Relaxed structures from a DFT study of an O vacancy near the interface of amorphous Al2O3 on amorphous InGaZn4O7

They can include metastable forms and reference structures, such as a clean host or a free molecule. Learned potentials proposed many of the starting structures, and made any amorphous part.

A reaction's end (Al52Ga11H2In11O154Zn44), relaxed in r2SCAN:
274
Lattice="11 0 0 0 11 0 0 0 25.5228" pbc="T T T"
Al 3.593 1.355 0.033
Zn 3.535 4.403 0.088
H 4.586 6.823 0.091
Zn 0.537 1.375 0.206
O 5.522 3.86 0.152
O 8.509 7.74 0.202
Zn 4.954 9.093 0.316
Al 10.625 4.605 0.379
Ga 6.653 0.482 0.533
Zn 2.205 7.009 0.463
Zn 10.478 7.888 0.459
O 6.884 9.663 0.638
In 7.359 5.771 0.697
O 3.152 8.959 0.815
Zn 8.632 2.286 1.465
O 3.039 5.63 1.482
O 3.959 1.847 1.691
O 10.442 1.56 1.846
O 6.874 1.344 2.132
O 7.799 3.945 2.134
O 0.937 7.601 2.08
O 10.874 4.473 2.161
In 7.783 8.365 2.162
In 5.716 3.18 2.296
Zn 4.699 6.505 2.283
Zn 1.401 5.681 2.613
O 8.932 6.685 2.726
Zn 2.399 8.888 2.688
Zn 10.763 10.899 2.813
O 9.549 9.404 2.919
O 1.701 10.678 3.046
Ga 3.073 0.944 3.066
Zn 0.366 2.775 3.179
O 4.899 4.869 3.326
Zn 10.523 7.694 3.522
O 3.888 7.844 3.564
In 9.005 4.817 3.67
O 6.975 9.537 3.651
O 2.194 2.432 3.806
O 4.43 10.953 3.807
Zn 6.335 0.581 3.854
O 5.477 2.483 4.401
O 1.973 5.441 4.478
Zn 5.292 8.923 4.456
Ga 8.69 9.999 4.596
O 10.245 3.337 4.729
In 3.459 3.839 4.681
O 10.318 0.15 4.807
Zn 5.769 5.76 4.833
O 0.977 8.349 4.811
Zn 2.674 7.263 5.046
O 10.001 6.248 5.18
O 7.692 0.414 5.338
O 7.586 5 5.269
Zn 1.039 10.302 5.269
O 6.403 7.375 5.599
Zn 4.354 0.554 5.678
In 0.42 4.786 5.805
O 8.983 8.617 5.78
Zn 9.483 1.577 5.905
Ga 8.181 6.841 5.934
O 4.689 4.664 6.101
O 2.503 0.258 6.165
In 6.491 3.241 6.174
O 5.076 9.757 6.205
In 10.815 7.904 6.587
O 1.903 3.568 6.679
O 3.312 7.71 6.808
Zn 6.681 10.79 6.904
O 5.453 1.456 7.048
Zn 1.582 1.642 7.039
O 8.243 2.454 7.131
Zn 5.425 8.151 7.256
O 0.83 9.511 7.386
Zn 2.927 9.6 7.353
O 0.651 6.152 7.48
O 10.761 1.487 7.59
O 8.769 6.888 7.762
Zn 4.727 5.111 7.984
O 6.299 4.035 8.209
Zn 2.421 6.798 8.227
O 6.793 9.594 8.414
Zn 9.746 2.863 8.536
Ga 2.028 3.837 8.54
Zn 4.279 1.18 8.571
O 5.625 6.753 8.552
Zn 0.1 10.822 8.604
Zn 7.028 2.332 8.771
O 2.617 2.119 8.907
Zn 7.342 5.625 8.852
O 3.897 10.293 8.911
Zn 10.287 5.725 8.95
O 3.171 5.122 9.147
In 8.388 8.5 9.171
O 8.838 4.467 9.337
O 0.443 3.994 9.426
O 9.566 10.141 9.669
O 5.726 1.39 9.934
O 2.387 7.734 9.852
O 8.592 2.04 10.058
Zn 5.729 10.22 10.058
O 1.199 10.968 10.232
O 10.452 7.154 10.255
O 7.553 7.069 10.435
Zn 5.551 7.277 10.406
In 2.878 9.614 10.671
Ga 8.599 0.368 10.798
In 2.161 1.702 10.98
Ga 1.1 7.271 11.048
Ga 8.448 3.68 11.091
Zn 3.488 5.116 11.222
O 4.792 8.846 11.246
O 6.627 3.911 11.333
O 7.228 10.328 11.31
Ga 5.436 2.478 11.376
Zn 0.432 4.405 11.379
Zn 10.824 9.994 11.392
O 3.735 3.195 11.546
Zn 9.003 6.947 11.742
O 3.499 0.318 11.806
O 9.625 4.938 11.838
O 1.719 5.78 12.045
O 4.954 6.144 11.952
O 1.218 8.818 12.038
O 9.805 0.424 12.172
O 0.74 2.665 12.163
O 9.417 8.648 12.647
Zn 6.49 5.306 12.758
O 8.46 2.637 12.868
Zn 4.74 7.849 12.977
Zn 7.758 9.581 13.008
O 5.65 1.62 13.112
Ga 10.189 1.986 13.122
Al 4.131 0.541 13.407
O 8.012 6.233 13.608
Zn 0.03 8.59 13.678
Zn 9.675 5.284 13.789
O 3.017 7.538 13.877
Zn 4.298 3.282 14.006
Al 2.007 6.081 14.018
Ga 7.112 2.426 14.097
Zn 1.571 2.688 14.147
O 6.351 8.328 14.089
O 2.711 4.436 14.227
O 0.224 6.674 14.226
O 3.2 1.671 14.28
O 6.176 4.074 14.315
O 4.232 9.988 14.318
O 0.2 1.25 14.418
O 10.521 3.727 14.388
O 7.219 10.644 14.586
O 1.242 9.63 14.831
Al 2.863 8.93 14.935
Al 7.574 7.315 14.961
Al 5.795 9.765 15.227
Al 0.363 10.998 15.552
O 7.792 1.898 15.752
O 9.04 7.823 15.847
Al 8.127 0.191 15.963
Al 5.882 4.779 16.036
O 4.336 5.699 16.001
O 1.826 6.029 15.996
O 9.708 10.423 15.953
O 4.572 3.254 16.134
Al 10.742 3.774 16.108
Al 2.962 4.431 16.137
Al 0.181 6.72 16.054
O 6.813 6.376 16.22
O 1.479 3.26 16.254
O 5.318 0.172 16.526
O 10.095 5.422 16.584
O 3.179 8.434 16.589
O 6.357 8.906 16.68
O 7.378 4.158 16.97
Al 9.72 8.97 16.971
O 0.894 0.532 17.063
Al 4.814 1.789 17.08
O 0.323 8.205 17.067
O 9.834 2.864 17.243
Al 3.471 6.501 17.384
Al 1.593 2.003 17.526
Al 7.939 2.536 17.516
Al 8.521 5.386 17.522
O 7.722 0.027 17.713
Al 6.396 7.465 17.778
Al 1.913 8.674 17.824
O 3.265 1.543 17.928
O 3.048 4.729 17.927
Al 6.061 10.254 17.945
O 6.138 2.339 18.19
O 4.99 6.575 18.418
O 7.754 6.61 18.563
O 2.391 7.209 18.62
O 9.463 9.442 18.672
O 1.068 2.944 18.925
O 2.197 10.05 18.851
O 8.757 1.911 19.098
Al 10.17 3.085 19.101
O 9.147 4.589 19.082
O 5.962 8.837 19.057
Al 8.924 0.15 19.235
O 5.065 0.141 19.293
Al 3.304 0.362 19.251
Al 2.472 4.192 19.48
Al 5.705 3.102 19.702
O 6.419 4.694 20.043
O 3.904 3.099 20.099
O 1.096 5.306 20.073
Al 8.159 5.631 20.144
Al 5.158 5.936 20.053
Al 9.979 8.522 20.075
O 0.704 8.422 20.165
O 10.664 0.261 20.273
Al 1.989 6.971 20.329
Al 1.171 10.152 20.439
O 9.31 7.008 20.465
Al 5.012 8.653 20.542
O 3.537 5.582 20.621
O 7.743 10.81 20.558
Al 6.087 0.348 20.803
O 2.445 0.426 20.813
O 10.494 3.041 20.944
O 3.285 8.352 20.967
O 5.874 2.061 21.128
O 5.842 7.168 21.15
Al 0.522 4.379 21.433
O 5.287 10.002 21.629
Al 10.717 1.443 21.675
O 9.502 9.199 21.667
Al 4.233 2.619 21.835
O 2.144 3.779 22.044
O 8.362 5.536 22.018
O 1.803 6.661 22.145
Al 9.022 7.281 22.195
Al 8.367 10.484 22.242
O 0.933 10.07 22.39
O 9.22 1.113 22.543
Al 3.247 5.33 22.488
Al 2.321 0.332 22.612
Al 2.937 8.085 22.74
O 3.947 1.156 22.807
O 4.679 4.071 22.794
O 1.042 1.637 22.938
O 6.81 0.337 23.02
O 10.757 4.822 22.987
Al 5.965 7.209 23.026
O 7.619 7.917 23
O 4.194 6.836 23.085
O 10.42 7.493 23.29
Al 5.057 10.587 23.342
O 7.54 3.365 23.41
Al 8.916 4.603 23.38
Al 10.57 9.312 23.386
O 3.248 9.843 23.483
Al 7.896 1.652 23.578
Al 0.815 6.364 23.688
Al 1.612 3.296 23.785
O 8.902 9.933 23.921
Al 6.008 4.19 23.972
O 2.267 5.106 24.09
O 6.497 5.857 24.134
O 5.744 8.875 24.066
O 1.954 7.859 24.263
Al 7.65 8.848 24.561
O 2.996 2.763 24.777
H 4.342 6.808 24.887
Al 2.06 9.581 25.007
O 5.016 0.339 25.125
O 0.351 3.195 25.113
O 0.25 9.52 25.096
O 9.003 4.774 25.169
O 8.022 1.448 25.305
O 2.131 0.351 25.424
O 0.318 6.152 25.447

A reaction's end (Al52Ga11H2In11O154Zn44), relaxed in r2SCAN:
274
Lattice="11 0 0 0 11 0 0 0 25.5228" pbc="T T T"
Al 3.636 1.336 0.036
Zn 3.587 4.358 0.089
Zn 0.58 1.325 0.172
O 5.576 3.913 0.164
Zn 2.322 6.877 0.248
O 8.577 7.661 0.205
Al 10.667 4.586 0.342
Zn 5.048 8.195 0.393
Ga 6.652 0.449 0.515
Zn 10.558 7.899 0.469
In 7.482 5.712 0.627
O 7.198 9.738 0.561
O 3.106 8.75 0.722
Zn 8.651 2.198 1.43
O 2.981 5.573 1.448
H 4.728 10.122 1.48
O 3.968 1.876 1.692
O 10.477 1.532 1.824
O 6.866 1.308 2.127
O 7.843 3.855 2.051
O 10.794 4.529 2.142
O 0.824 7.616 2.147
In 7.795 8.481 2.112
Zn 4.621 6.589 2.175
H 5.019 10.186 2.164
In 5.763 3.185 2.259
Zn 1.358 5.73 2.559
O 7.917 6.461 2.591
Zn 2.427 8.859 2.571
Zn 10.752 10.866 2.762
O 9.584 9.309 2.965
O 1.722 10.659 3.046
Ga 3.066 0.996 3.068
Zn 0.321 2.809 3.157
O 4.939 4.959 3.212
In 8.907 4.833 3.604
O 3.855 7.896 3.602
O 6.981 9.615 3.643
Zn 10.659 7.8 3.697
O 2.168 2.483 3.784
O 4.394 0.093 3.935
Zn 6.308 0.677 3.91
O 5.548 2.603 4.354
O 1.971 5.502 4.43
Zn 5.334 8.909 4.469
In 3.483 3.92 4.57
Ga 8.666 10.04 4.6
O 10.202 3.375 4.705
Zn 5.822 5.792 4.726
O 10.307 0.175 4.753
O 9.951 6.321 4.87
O 1.004 8.424 5.002
Zn 2.696 7.316 5.086
Zn 1.096 10.383 5.102
O 7.608 5.033 5.311
O 7.704 0.462 5.365
O 6.386 7.4 5.577
In 0.392 4.854 5.707
Zn 4.27 0.488 5.808
O 8.982 8.648 5.765
Zn 9.452 1.615 5.891
Ga 8.16 6.884 5.898
O 4.676 4.735 6.027
O 2.407 0.213 6.244
In 6.463 3.292 6.18
O 5.145 9.767 6.202
O 1.827 3.6 6.653
In 10.759 8.016 6.718
O 3.3 7.747 6.866
Zn 6.686 10.834 6.931
O 5.416 1.487 7.045
Zn 1.526 1.684 7.017
O 8.207 2.492 7.138
Zn 5.378 8.181 7.267
O 0.581 6.172 7.394
Zn 2.772 9.584 7.483
O 10.708 1.497 7.582
O 8.811 6.94 7.713
O 0.794 9.441 7.705
Zn 4.679 5.169 7.915
O 6.228 4.058 8.205
Zn 2.348 6.806 8.231
O 6.794 9.64 8.447
Zn 9.707 2.891 8.526
Ga 1.983 3.853 8.507
O 5.621 6.773 8.54
Zn 4.25 1.21 8.586
Zn 0.053 10.908 8.682
Zn 6.997 2.367 8.774
O 2.573 2.137 8.891
Zn 7.288 5.631 8.867
Zn 10.254 5.734 8.929
O 3.872 10.317 8.929
O 3.135 5.136 9.105
In 8.379 8.525 9.183
O 8.79 4.496 9.328
O 0.402 4.03 9.403
O 9.524 10.174 9.722
O 5.707 1.412 9.931
O 2.407 7.717 9.877
O 8.572 2.063 10.065
Zn 5.708 10.246 10.081
O 10.439 7.161 10.234
O 1.181 0.007 10.292
O 7.539 7.086 10.425
Zn 5.526 7.297 10.396
In 2.853 9.625 10.694
Ga 8.557 0.402 10.839
In 2.171 1.726 10.991
Ga 1.082 7.278 11.043
Ga 8.433 3.697 11.095
Zn 3.474 5.136 11.192
O 6.612 3.928 11.33
O 4.776 8.857 11.252
Ga 5.425 2.494 11.381
Zn 0.42 4.412 11.363
Zn 10.795 10.019 11.426
O 7.177 10.382 11.364
O 3.724 3.214 11.52
Zn 8.989 6.952 11.736
O 3.514 0.331 11.807
O 9.617 4.953 11.828
O 4.944 6.152 11.937
O 1.706 5.782 12.034
O 1.192 8.823 12.034
O 9.77 0.444 12.208
O 0.733 2.683 12.162
O 9.4 8.653 12.644
Zn 6.472 5.316 12.762
O 8.455 2.665 12.87
Zn 4.739 7.851 12.979
Zn 7.741 9.582 13.024
O 5.649 1.639 13.117
Ga 10.187 2.011 13.137
Al 4.143 0.537 13.411
O 8.006 6.235 13.601
Zn 0.013 8.58 13.682
Zn 9.667 5.28 13.785
O 3.009 7.533 13.864
Zn 4.313 3.275 14.027
Al 2.004 6.072 14.005
Ga 7.118 2.436 14.104
Zn 1.586 2.683 14.138
O 6.339 8.316 14.107
O 2.723 4.429 14.213
O 0.217 6.665 14.215
O 3.209 1.665 14.285
O 6.186 4.083 14.321
O 4.232 9.985 14.327
O 0.216 1.251 14.41
O 10.513 3.723 14.387
O 7.202 10.632 14.604
O 1.238 9.619 14.821
Al 2.86 8.92 14.929
Al 7.575 7.309 14.965
Al 5.785 9.752 15.258
Al 0.369 10.994 15.54
O 7.798 1.888 15.751
O 9.053 7.817 15.832
O 9.714 10.419 15.943
Al 8.128 0.18 15.967
Al 5.894 4.77 16.045
O 4.348 5.693 15.993
O 1.821 6.006 15.973
Al 0.182 6.706 16.044
O 4.589 3.243 16.136
Al 10.753 3.76 16.106
Al 2.962 4.432 16.125
O 1.491 3.247 16.246
O 6.833 6.362 16.231
O 5.318 0.148 16.56
O 10.101 5.408 16.58
O 3.19 8.416 16.577
O 6.372 8.894 16.703
O 0.914 0.513 17.05
O 7.387 4.139 16.975
Al 9.734 8.963 16.957
Al 4.83 1.779 17.085
O 0.334 8.188 17.058
O 9.848 2.843 17.238
Al 3.508 6.487 17.39
Al 1.616 1.982 17.515
Al 7.953 2.517 17.522
Al 8.533 5.365 17.523
O 7.735 0.02 17.717
Al 6.42 7.452 17.794
Al 1.926 8.653 17.817
O 3.285 1.525 17.933
O 3.067 4.718 17.913
Al 6.079 10.244 17.987
O 6.154 2.314 18.195
O 5.019 6.549 18.426
O 7.775 6.589 18.569
O 2.414 7.188 18.608
O 9.472 9.421 18.658
O 2.217 10.029 18.838
O 1.091 2.919 18.913
O 8.774 1.896 19.101
Al 10.193 3.059 19.096
O 9.167 4.562 19.078
O 5.988 8.809 19.08
Al 8.93 0.132 19.24
Al 3.325 0.34 19.254
O 5.081 0.108 19.358
Al 2.503 4.162 19.46
Al 5.734 3.071 19.714
O 6.448 4.669 20.044
Al 9.997 8.48 20.045
O 3.931 3.085 20.093
O 1.133 5.268 20.05
Al 8.18 5.602 20.141
Al 5.189 5.913 20.067
O 0.724 8.396 20.139
O 10.668 0.243 20.261
Al 2.016 6.94 20.313
Al 1.173 10.133 20.414
O 9.343 6.965 20.457
O 3.567 5.563 20.626
Al 5.035 8.628 20.563
O 7.745 10.791 20.555
O 2.432 0.417 20.79
Al 6.097 0.321 20.907
O 10.531 3.017 20.94
O 3.3 8.323 20.958
O 5.896 2.054 21.151
O 5.846 7.138 21.186
Al 0.575 4.348 21.417
O 9.508 9.162 21.623
Al 10.741 1.416 21.673
O 5.305 9.933 21.698
Al 4.241 2.615 21.838
O 8.355 5.535 22.018
O 2.187 3.747 22.054
O 1.82 6.607 22.115
Al 9.007 7.289 22.174
Al 8.405 10.459 22.223
O 0.945 10.054 22.359
O 9.231 1.108 22.523
Al 3.278 5.328 22.5
Al 2.348 0.307 22.583
Al 2.951 8.065 22.721
O 3.953 1.134 22.768
O 4.707 4.073 22.799
O 6.835 0.295 22.985
O 1.061 1.605 22.954
O 10.786 4.797 22.958
O 7.616 7.934 23.008
Al 5.96 7.222 23.078
O 4.193 6.834 23.159
Al 8.957 4.563 23.323
O 10.409 7.471 23.265
O 7.553 3.358 23.378
Al 10.616 9.284 23.37
Al 5.07 10.516 23.425
O 3.255 9.827 23.483
Al 7.895 1.635 23.551
Al 0.794 6.35 23.636
Al 1.655 3.266 23.785
O 8.976 9.914 23.879
Al 6.04 4.193 23.962
O 2.288 5.096 24.096
O 6.518 5.864 24.184
O 1.884 7.861 24.164
O 5.745 8.816 24.19
Al 7.737 8.846 24.58
O 3.044 2.735 24.759
Al 2.095 9.547 24.989
O 5.074 0.429 25.063
O 0.415 3.169 25.128
O 9.068 4.728 25.103
O 0.279 9.534 25.09
O 8.01 1.458 25.273
O 0.353 6.146 25.427
O 2.194 0.302 25.496

A reaction's end (Al52Ga11H2In11O154Zn44), relaxed in r2SCAN:
274
Lattice="11 0 0 0 11 0 0 0 25.5228" pbc="T T T"
Al 3.606 1.358 0.044
Zn 3.583 4.388 0.028
O 5.502 3.712 0.103
Zn 0.548 1.342 0.206
O 8.507 7.721 0.187
Al 10.714 4.573 0.353
Zn 2.248 7.007 0.357
Zn 10.517 7.888 0.447
Zn 4.983 8.902 0.415
Ga 6.647 0.531 0.501
In 7.648 5.726 0.646
O 7.071 9.771 0.571
O 3.078 8.905 0.777
O 3.063 5.66 1.392
Zn 8.658 2.237 1.476
H 6.184 5.997 1.553
O 3.937 1.87 1.703
H 5.462 7.993 1.72
O 10.472 1.555 1.855
O 6.858 1.367 2.118
O 7.877 3.901 2.124
O 10.909 4.487 2.138
O 0.868 7.592 2.095
In 7.852 8.528 2.108
In 5.743 3.246 2.252
Zn 4.54 6.604 2.308
Zn 1.419 5.715 2.576
O 8.755 6.677 2.639
Zn 2.346 8.89 2.654
Zn 10.782 10.92 2.847
O 9.59 9.409 2.965
Ga 3.073 0.96 3.071
O 1.709 10.683 3.074
Zn 0.369 2.801 3.177
O 4.856 4.931 3.302
Zn 10.486 7.671 3.543
O 3.785 7.899 3.647
O 6.985 9.573 3.647
In 8.975 4.831 3.669
O 2.184 2.436 3.833
O 4.436 10.996 3.836
Zn 6.322 0.656 3.859
O 5.511 2.562 4.358
O 1.968 5.458 4.45
Zn 5.275 8.962 4.422
Ga 8.67 10.032 4.617
O 10.232 3.364 4.721
In 3.463 3.855 4.655
O 10.302 0.173 4.829
Zn 5.742 5.771 4.817
O 0.924 8.363 4.858
O 9.977 6.283 5.087
Zn 2.615 7.294 5.095
O 7.676 0.454 5.344
O 7.568 5.031 5.275
Zn 1.018 10.301 5.28
O 6.361 7.394 5.569
Zn 4.309 0.511 5.715
In 0.412 4.817 5.77
O 8.938 8.637 5.789
Zn 9.463 1.605 5.913
Ga 8.132 6.869 5.918
O 4.668 4.679 6.096
O 2.462 0.241 6.203
In 6.47 3.258 6.173
O 5.099 9.76 6.197
In 10.755 7.926 6.617
O 1.872 3.588 6.676
O 3.276 7.737 6.849
Zn 6.669 10.808 6.908
O 5.418 1.473 7.027
Zn 1.556 1.666 7.024
O 8.223 2.483 7.135
Zn 5.369 8.158 7.239
O 0.774 9.512 7.439
Zn 2.835 9.6 7.426
O 0.611 6.16 7.454
O 10.741 1.505 7.597
O 8.764 6.905 7.738
Zn 4.705 5.128 7.979
O 6.274 4.048 8.209
Zn 2.377 6.792 8.24
O 6.787 9.633 8.43
Zn 9.731 2.881 8.542
Ga 2.008 3.842 8.536
O 5.617 6.77 8.537
Zn 4.264 1.191 8.567
Zn 0.068 10.856 8.63
Zn 7.018 2.354 8.777
O 2.598 2.126 8.901
Zn 7.323 5.634 8.85
O 3.877 10.306 8.922
Zn 10.272 5.727 8.954
O 3.149 5.13 9.143
In 8.37 8.516 9.163
O 8.816 4.48 9.338
O 0.426 4.011 9.425
O 9.543 10.152 9.69
O 5.713 1.402 9.926
O 2.373 7.742 9.858
O 8.582 2.051 10.064
Zn 5.718 10.236 10.069
O 10.443 7.16 10.25
O 1.187 10.976 10.246
O 7.543 7.079 10.424
Zn 5.537 7.287 10.395
In 2.865 9.619 10.689
Ga 8.579 0.382 10.816
In 2.159 1.707 10.979
Ga 8.439 3.687 11.098
Ga 1.086 7.276 11.054
Zn 3.479 5.118 11.223
O 4.783 8.85 11.246
O 6.617 3.914 11.334
O 7.2 10.358 11.339
Ga 5.428 2.482 11.377
Zn 0.425 4.408 11.381
Zn 10.807 10 11.403
O 3.726 3.197 11.532
Zn 8.99 6.953 11.737
O 3.5 0.324 11.809
O 9.618 4.946 11.836
O 4.95 6.148 11.941
O 1.712 5.782 12.043
O 1.203 8.823 12.043
O 9.793 0.435 12.182
O 0.738 2.67 12.162
O 9.406 8.654 12.644
Zn 6.48 5.309 12.76
O 8.458 2.647 12.871
Zn 4.74 7.849 12.977
Zn 7.746 9.581 13.017
O 5.649 1.626 13.114
Ga 10.189 1.996 13.129
Al 4.134 0.538 13.411
O 8.007 6.236 13.602
Zn 0.016 8.59 13.685
Zn 9.671 5.287 13.789
O 3.014 7.535 13.869
Zn 4.308 3.275 14.021
Al 2.006 6.077 14.014
Ga 7.115 2.427 14.101
Zn 1.58 2.685 14.142
O 6.343 8.322 14.098
O 2.722 4.433 14.217
O 0.22 6.674 14.219
O 3.205 1.667 14.287
O 6.183 4.076 14.318
O 4.23 9.985 14.322
O 0.207 1.25 14.414
O 10.523 3.728 14.383
O 7.21 10.634 14.598
O 1.24 9.625 14.829
Al 2.861 8.924 14.931
Al 7.572 7.311 14.963
Al 5.786 9.758 15.245
Al 0.367 10.997 15.549
O 7.795 1.889 15.753
O 9.04 7.826 15.837
Al 8.127 0.181 15.968
Al 5.889 4.773 16.041
O 4.344 5.697 15.998
O 1.822 6.013 15.979
Al 0.185 6.711 16.047
O 9.713 10.421 15.951
O 4.584 3.248 16.137
Al 10.751 3.769 16.102
Al 2.963 4.434 16.13
O 1.488 3.255 16.248
O 6.824 6.368 16.225
O 5.319 0.158 16.543
O 10.098 5.417 16.576
O 3.185 8.423 16.581
O 6.349 8.893 16.695
O 7.385 4.149 16.97
Al 9.727 8.965 16.965
O 0.904 0.527 17.057
Al 4.825 1.783 17.085
O 0.328 8.193 17.061
O 9.844 2.857 17.235
Al 3.5 6.492 17.395
Al 1.609 1.995 17.52
Al 7.95 2.529 17.516
Al 8.53 5.375 17.52
O 7.727 0.009 17.716
Al 6.41 7.455 17.792
Al 1.92 8.659 17.817
O 3.277 1.532 17.928
O 3.061 4.724 17.918
Al 6.068 10.24 17.968
O 6.153 2.324 18.192
O 5.011 6.556 18.43
O 7.77 6.598 18.564
O 2.408 7.2 18.615
O 9.469 9.425 18.667
O 2.201 10.036 18.84
O 1.083 2.932 18.919
O 8.771 1.898 19.089
Al 10.185 3.07 19.092
O 9.16 4.573 19.077
O 5.983 8.818 19.08
Al 8.927 0.136 19.235
Al 3.312 0.344 19.246
O 5.07 0.12 19.318
Al 2.5 4.18 19.472
Al 5.728 3.085 19.708
O 6.442 4.679 20.042
O 3.928 3.093 20.09
O 1.122 5.289 20.054
Al 8.172 5.613 20.141
Al 5.18 5.921 20.072
Al 9.989 8.496 20.063
O 0.715 8.405 20.156
O 10.665 0.246 20.26
Al 2.011 6.956 20.323
Al 1.172 10.138 20.426
O 9.32 6.986 20.466
O 3.556 5.572 20.624
Al 5.037 8.63 20.571
O 7.74 10.807 20.557
Al 6.084 0.334 20.84
O 2.444 0.413 20.798
O 10.511 3.026 20.935
O 3.302 8.335 20.97
O 5.888 2.054 21.138
O 5.841 7.14 21.192
Al 0.563 4.353 21.408
O 9.495 9.178 21.644
Al 10.73 1.425 21.663
O 5.308 9.971 21.668
Al 4.238 2.623 21.837
O 2.182 3.753 22.03
O 8.357 5.533 22.019
O 1.816 6.634 22.127
Al 8.995 7.285 22.189
Al 8.382 10.479 22.229
O 0.931 10.065 22.374
O 9.227 1.111 22.525
Al 3.272 5.329 22.498
Al 2.337 0.32 22.593
Al 2.955 8.069 22.74
O 3.959 1.142 22.785
O 4.703 4.076 22.792
O 1.054 1.621 22.919
O 6.823 0.321 23.033
O 10.787 4.8 22.952
O 7.597 7.919 23.016
Al 5.946 7.187 23.101
O 4.184 6.825 23.158
Al 8.966 4.556 23.315
O 10.403 7.475 23.278
O 7.564 3.362 23.382
Al 10.582 9.294 23.367
Al 5.054 10.564 23.383
O 3.248 9.838 23.478
Al 7.909 1.649 23.567
Al 0.808 6.354 23.65
Al 1.635 3.264 23.763
O 8.935 9.926 23.89
Al 6.032 4.176 23.98
O 2.265 5.087 24.079
O 5.732 8.852 24.148
O 6.498 5.843 24.204
O 1.9 7.875 24.202
Al 7.662 8.883 24.554
O 3.009 2.741 24.748
Al 2.051 9.588 24.982
O 5.013 0.337 25.134
O 0.393 3.156 25.099
O 9.11 4.713 25.103
O 0.24 9.529 25.088
O 8.043 1.485 25.292
O 2.146 0.342 25.436
O 0.341 6.15 25.425
